Relaxed structures: AgNbO3/NaSbO3 on NaSbO3(001)

Each layer is strained to the substrate's lattice, and an alloy is one ordered cell. In a superlattice, the layers' middles were held while the interfaces relaxed.

Bulk AgNbO3, strained in its (001) plane, started from a⁻a⁻c⁺ tilts (AgNbO3), relaxed in r2SCAN:
{"group": "Pnma", "cell": {"a": 5.426, "b": 7.989, "c": 5.426}, "sites": [["Ag", "4c", 0.0096, 0.75, 0.5006], ["Nb", "4a", 0, 0, 0], ["O", "4c", 0.0105, 0.25, 0.039], ["O", "8d", 0.1962, 0.0201, 0.6958]]}

Bulk AgNbO3, strained in its (001) plane, started from a⁻a⁻c⁻ tilts (AgNbO3), relaxed in r2SCAN:
{"group": "C2/c", "cell": {"a": 9.58, "b": 5.426, "c": 5.426, "beta": 123.44}, "sites": [["Ag", "4e", 0, 0.2453, 0.75], ["Nb", "4d", 0.25, 0.25, 0.5], ["O", "4e", 0, 0.2107, 0.25], ["O", "8f", 0.2303, 0.4471, 0.7835]]}

A superlattice of the two layers (11 Ag, 13 Na, 11 Nb, 72 O and 13 Sb atoms), relaxed in r2SCAN:
120
Lattice="5.426 0 0 0 5.426 0 0 0 46.9324" pbc="T T T"
Nb 0.003 0.01 0.025
Sb 2.713 2.718 0.024
O 3.793 1.088 0.249
O 4.336 3.795 0.248
O 0.279 0.066 2.011
Ag 5.395 2.613 2.007
O 2.411 2.793 1.994
Ag 2.732 5.342 2.013
O 3.815 1.109 3.817
O 4.339 3.819 3.82
Nb 2.691 2.627 3.997
Nb 0.041 5.34 3.997
O 1.056 1.663 4.192
O 1.673 4.377 4.193
Ag 2.753 0.031 6.002
O 2.933 2.654 5.985
Ag 5.396 2.749 6
O 5.21 5.369 5.998
O 1.062 1.648 7.828
O 1.651 4.361 7.828
Nb 0 0 7.989
Nb 2.713 2.713 7.989
O 3.775 1.065 8.149
O 4.364 3.778 8.149
O 0.212 0.057 9.986
Ag 0.003 2.661 9.986
O 2.501 2.77 9.986
Ag 2.71 5.374 9.986
O 3.775 1.065 11.823
O 4.364 3.778 11.823
Nb 0 0 11.983
Nb 2.713 2.713 11.983
O 1.062 1.648 12.144
O 1.651 4.361 12.144
Ag 2.716 0.052 13.98
O 2.925 2.656 13.98
Ag 5.423 2.765 13.98
O 5.214 5.369 13.98
O 1.049 1.659 15.794
O 1.669 4.374 15.811
Nb 2.683 2.629 15.971
Nb 0.018 5.339 15.984
O 3.798 1.088 16.147
O 4.344 3.797 16.153
O 0.241 0.076 17.972
Ag 0.006 2.626 17.965
O 2.461 2.762 17.975
Ag 2.703 5.367 17.97
O 4.376 3.758 19.722
O 3.761 1.035 19.791
Nb 5.381 0.074 19.969
Nb 2.726 2.806 19.956
O 1.14 1.551 20.189
O 1.626 4.313 20.187
Na 2.682 0.195 21.909
O 3.06 2.649 21.935
Ag 0.027 2.82 21.912
O 5.067 5.321 21.941
O 1.111 1.605 23.566
O 1.666 4.362 23.592
Sb 2.727 2.719 23.887
Sb 0.01 5.411 23.887
O 3.821 1.104 24.187
O 4.33 3.826 24.259
O 0.466 0.13 25.81
Na 5.399 2.502 25.818
O 2.253 2.821 25.808
Na 2.751 5.232 25.796
O 3.815 1.106 27.387
O 4.331 3.817 27.391
Sb 2.717 2.711 27.73
Sb 0.002 5.424 27.73
O 1.103 1.602 28.073
O 1.616 4.315 28.068
Na 2.677 0.202 29.649
Na 0.038 2.915 29.649
O 3.186 2.587 29.651
O 4.956 5.3 29.65
O 1.101 1.603 31.227
O 1.612 4.316 31.227
Sb 0 0 31.57
Sb 2.713 2.713 31.57
O 3.814 1.11 31.914
O 4.325 3.823 31.914
O 0.473 0.125 33.491
Na 5.388 2.51 33.491
O 2.24 2.838 33.491
Na 2.751 5.223 33.491
O 3.814 1.11 35.067
O 4.325 3.823 35.067
Sb 0 0 35.411
Sb 2.713 2.713 35.411
O 1.101 1.603 35.754
O 1.612 4.316 35.754
Na 2.675 0.203 37.331
O 3.186 2.588 37.331
Na 0.038 2.916 37.331
O 4.953 5.301 37.331
O 1.101 1.604 38.909
O 1.612 4.317 38.908
Sb 0 0 39.249
Sb 2.713 2.714 39.252
O 3.815 1.11 39.596
O 4.325 3.824 39.596
O 0.472 0.123 41.169
Na 5.389 2.512 41.176
O 2.244 2.84 41.172
Na 2.75 5.223 41.173
O 3.808 1.103 42.759
O 4.329 3.816 42.766
Sb 2.711 2.71 43.095
Sb 0.002 5.425 43.086
O 1.094 1.612 43.427
O 1.618 4.321 43.436
Na 2.703 0.173 45.033
O 3.154 2.598 45.019
Na 0.028 2.895 45.032
O 5.043 5.346 45.016
O 1.13 1.582 46.672
O 1.589 4.289 46.667
